Relaxed structures: P42/mnm MgF2(100) on Fm-3m PbS(100)

4 cells of MgF2(100) on 3 of PbS(100), with [001] along [001]; the film is strained by −1.8% and −2.8% in the plane and +2.7% along its normal. The learned potential PET-MAD placed the film on the substrate, for up to three pairs of terminations. DFT then relaxed up to 6 Å on each side of the interface, with the rest of the substrate held and the rest of the film rigid, and the same atoms of each slab alone.

The interface (64 F, 32 Mg, 24 Pb and 24 S atoms), relaxed in r2SCAN+rVV10:
144
Lattice="4.2033 4.2033 0 -8.4066 4.2033 0 0 0 56" pbc="T T F"
S 0.006 0.008 7.032
Pb -2.097 2.104 6.986
S -4.197 4.211 7.032
S 0.006 4.211 7.032
Pb -6.3 6.307 6.986
Pb -2.097 6.307 6.986
S -2.096 2.099 9.763
Pb -4.201 4.201 9.807
Pb 0.003 4.201 9.807
S -6.3 6.302 9.763
S -2.097 6.302 9.763
Pb -4.201 8.404 9.807
S 0 0 12.916
Pb -2.102 2.102 12.916
Pb 2.102 2.102 12.916
S -4.203 4.203 12.916
S 0 4.203 12.916
Pb -2.102 6.305 12.916
Pb 0 0 15.888
S -2.102 2.102 15.888
S 2.102 2.102 15.888
Pb -4.203 4.203 15.888
Pb 0 4.203 15.888
S -2.102 6.305 15.888
S 0 0 18.86
Pb -2.102 2.102 18.86
Pb 2.102 2.102 18.86
S -4.203 4.203 18.86
S 0 4.203 18.86
Pb -2.102 6.305 18.86
Pb 0 0 21.833
S -2.102 2.102 21.833
S 2.102 2.102 21.833
Pb -4.203 4.203 21.833
Pb 0 4.203 21.833
S -2.102 6.305 21.833
Pb -2.084 2.09 24.906
Pb 2.096 2.116 24.925
S -8.387 4.213 24.941
S -0.003 4.233 24.916
Pb -2.109 6.316 24.931
S -4.193 4.214 25.007
S -2.056 2.141 27.683
S 2.126 2.17 27.678
Pb -0.048 4.187 27.72
Pb -4.227 4.151 27.769
S -2.072 6.35 27.781
Pb -4.217 8.343 27.77
F -6.534 4.656 30.444
F -1.286 3.701 30.481
F 0.711 5.774 30.525
F -4.438 6.81 30.461
Mg -1.875 2.119 31.346
Mg -5.012 5.26 31.392
Mg -2.853 7.303 31.378
Mg 0.255 4.198 31.462
F -0.036 2.361 32.18
F -5.263 3.431 32.206
F 2.094 4.485 32.171
F -3.179 5.507 32.193
F -2.676 2.932 32.934
F -7.924 3.972 32.916
F -5.846 6.095 32.923
F -0.583 5.031 32.978
Mg 0.816 1.525 33.756
Mg -4.431 2.587 33.775
Mg 2.929 3.637 33.754
Mg -2.339 4.683 33.777
F -0.913 1.162 34.624
F 1.184 3.271 34.611
F -4.068 4.318 34.633
F -1.968 6.422 34.63
F -1.44 3.789 35.278
F -6.691 4.842 35.267
F 0.666 5.894 35.277
F -4.59 6.941 35.265
Mg -1.812 2.063 36.142
Mg 0.29 4.165 36.142
Mg -4.964 5.216 36.142
Mg -2.863 7.317 36.142
F -0.102 2.452 37.027
F -5.356 3.503 37.027
F 1.999 4.554 37.027
F -3.255 5.605 37.027
F -2.731 2.98 37.609
F -7.985 4.031 37.609
F -0.63 5.082 37.609
F -5.884 6.133 37.609
Mg 0.814 1.538 38.496
Mg -4.44 2.588 38.496
Mg 2.916 3.639 38.496
Mg -2.338 4.69 38.496
F -0.893 1.146 39.386
F 1.209 3.248 39.386
F -4.045 4.298 39.386
F -1.944 6.4 39.386
F -1.418 3.773 39.963
F -6.673 4.824 39.963
F 0.683 5.875 39.963
F -4.571 6.926 39.963
Mg -1.812 2.063 40.853
Mg 0.29 4.165 40.853
Mg -4.964 5.216 40.853
Mg -2.863 7.317 40.853
F -0.102 2.452 41.738
F -5.356 3.503 41.738
F 1.999 4.554 41.738
F -3.255 5.605 41.738
F -2.731 2.98 42.32
F -7.985 4.031 42.32
F -0.63 5.082 42.32
F -5.884 6.133 42.32
Mg 0.814 1.538 43.207
Mg -4.44 2.588 43.207
Mg 2.916 3.639 43.207
Mg -2.338 4.69 43.207
F -0.909 1.16 44.083
F 1.192 3.261 44.083
F -4.062 4.312 44.083
F -1.96 6.414 44.083
F -1.439 3.793 44.713
F -6.693 4.843 44.713
F 0.663 5.894 44.713
F -4.591 6.945 44.713
Mg -1.809 2.061 45.577
Mg 0.293 4.163 45.577
Mg -4.961 5.213 45.577
Mg -2.86 7.315 45.577
F -0.063 2.416 46.425
F -5.317 3.466 46.425
F 2.039 4.517 46.425
F -3.215 5.568 46.425
F -2.65 2.903 47.145
F -7.904 3.954 47.145
F -0.548 5.005 47.145
F -5.802 6.055 47.145
Mg 0.782 1.573 47.961
Mg -4.472 2.623 47.961
Mg 2.884 3.674 47.961
Mg -2.37 4.725 47.961
F -0.731 0.985 48.932
F 1.371 3.086 48.932
F -3.883 4.137 48.932
F -1.782 6.239 48.932

The strained slab of P42/mnm MgF2(100) alone (64 F and 32 Mg atoms), relaxed in r2SCAN+rVV10:
96
Lattice="4.2033 4.2033 0 -8.4066 4.2033 0 0 0 32" pbc="T T F"
F -1.267 3.636 6.761
F -6.521 4.687 6.76
F 0.834 5.739 6.761
F -4.42 6.789 6.761
Mg -1.846 2.113 7.712
Mg 0.256 4.215 7.712
Mg -4.998 5.266 7.712
Mg -2.896 7.367 7.712
F -0.023 2.393 8.528
F -5.278 3.443 8.529
F 2.078 4.494 8.528
F -3.176 5.545 8.528
F -2.686 2.953 9.253
F -7.94 4.004 9.252
F -0.584 5.054 9.253
F -5.839 6.105 9.252
Mg 0.819 1.549 10.091
Mg -4.435 2.6 10.091
Mg 2.921 3.65 10.091
Mg -2.333 4.701 10.091
F -0.911 1.177 10.96
F 1.191 3.279 10.96
F -4.064 4.33 10.96
F -1.962 6.432 10.96
F -1.436 3.803 11.596
F -6.69 4.854 11.595
F 0.666 5.905 11.596
F -4.588 6.956 11.596
Mg -1.812 2.078 12.468
Mg 0.289 4.18 12.468
Mg -4.965 5.231 12.468
Mg -2.863 7.332 12.468
F -0.103 2.467 13.353
F -5.357 3.518 13.353
F 1.999 4.569 13.353
F -3.255 5.62 13.353
F -2.732 2.995 13.936
F -7.986 4.046 13.936
F -0.63 5.097 13.936
F -5.884 6.148 13.936
Mg 0.814 1.552 14.822
Mg -4.44 2.603 14.822
Mg 2.916 3.654 14.822
Mg -2.339 4.705 14.822
F -0.893 1.161 15.713
F 1.208 3.263 15.713
F -4.046 4.313 15.713
F -1.944 6.415 15.713
F -1.419 3.788 16.289
F -6.673 4.839 16.289
F 0.683 5.89 16.289
F -4.571 6.941 16.289
Mg -1.812 2.078 17.179
Mg 0.289 4.18 17.179
Mg -4.965 5.231 17.179
Mg -2.863 7.332 17.179
F -0.103 2.467 18.064
F -5.357 3.518 18.064
F 1.999 4.569 18.064
F -3.255 5.62 18.064
F -2.732 2.995 18.647
F -7.986 4.046 18.647
F -0.63 5.097 18.647
F -5.884 6.148 18.647
Mg 0.814 1.552 19.533
Mg -4.44 2.603 19.533
Mg 2.916 3.654 19.533
Mg -2.339 4.705 19.533
F -0.91 1.175 20.409
F 1.192 3.276 20.409
F -4.062 4.327 20.409
F -1.96 6.429 20.409
F -1.439 3.808 21.04
F -6.693 4.859 21.04
F 0.662 5.909 21.04
F -4.592 6.96 21.04
Mg -1.809 2.076 21.903
Mg 0.292 4.178 21.903
Mg -4.962 5.229 21.903
Mg -2.86 7.33 21.903
F -0.063 2.431 22.751
F -5.317 3.482 22.751
F 2.038 4.532 22.751
F -3.216 5.583 22.751
F -2.65 2.918 23.471
F -7.904 3.969 23.471
F -0.549 5.019 23.471
F -5.803 6.07 23.471
Mg 0.782 1.587 24.288
Mg -4.472 2.638 24.288
Mg 2.884 3.689 24.288
Mg -2.37 4.74 24.288
F -0.731 1 25.258
F 1.37 3.101 25.258
F -3.884 4.152 25.258
F -1.782 6.254 25.258
